Relaxed point defects in GaFe6 (C2/m)

Each is one defect in a periodic cell, named by the atoms that it adds and removes. Nearby atoms may have rearranged, and its site needn't be the most stable one. Unless it was free, the lattice is the bulk crystal's, which may come from another functional.

One Ga vacancy (Fe48Ga7, net moment 123.7 μB), relaxed in r2SCAN:
55
Lattice="8.1374 0 4.7753 0.4741 8.1463 -4.767 -0.4741 8.1463 4.767" pbc="T T T"
Fe 1.479 8.146 -2.011
Fe 3.825 8.146 -1.382
Fe 1.861 6.106 -0.674
Fe 6.289 8.146 -0.658
Fe 1.861 10.186 -0.674
Ga 0 4.05 0
Ga 4.287 6.105 0.008
Ga 0 8.146 0
Ga 4.287 10.188 0.008
Ga 0 12.243 0
Fe 2.433 4.075 0.696
Fe 6.701 6.064 0.71
Fe 2.432 8.146 0.709
Fe 6.701 10.228 0.71
Fe 2.433 12.218 0.696
Fe 0.478 1.915 1.316
Fe 0.478 14.378 1.316
Fe 4.806 4.067 1.403
Fe 0.489 6.105 1.416
Fe 4.819 8.146 1.385
Fe 0.489 10.187 1.416
Fe 4.806 12.226 1.403
Fe 7.22 8.146 1.962
Fe 2.84 2.019 2.064
Fe 7.161 4.046 2.088
Fe 2.846 6.114 2.075
Fe 2.846 10.179 2.075
Fe 7.161 12.246 2.088
Fe 2.84 14.273 2.064
Fe 5.297 2.019 2.711
Fe 0.976 4.046 2.688
Fe 5.291 6.114 2.7
Fe 5.291 10.179 2.7
Fe 0.976 12.246 2.688
Fe 5.297 14.273 2.711
Fe 0.918 8.146 2.813
Fe 3.332 4.067 3.373
Fe 7.648 6.105 3.359
Fe 3.318 8.146 3.39
Fe 7.648 10.187 3.359
Fe 3.332 12.226 3.373
Fe 7.659 1.915 3.459
Fe 7.659 14.378 3.459
Fe 5.704 4.075 4.079
Fe 1.436 6.064 4.065
Fe 5.706 8.146 4.066
Fe 1.436 10.228 4.065
Fe 5.704 12.218 4.079
Ga 3.851 6.105 4.768
Ga 3.851 10.188 4.768
Fe 6.276 6.106 5.449
Fe 1.849 8.146 5.433
Fe 6.276 10.186 5.449
Fe 4.312 8.146 6.157
Fe 6.658 8.146 6.786
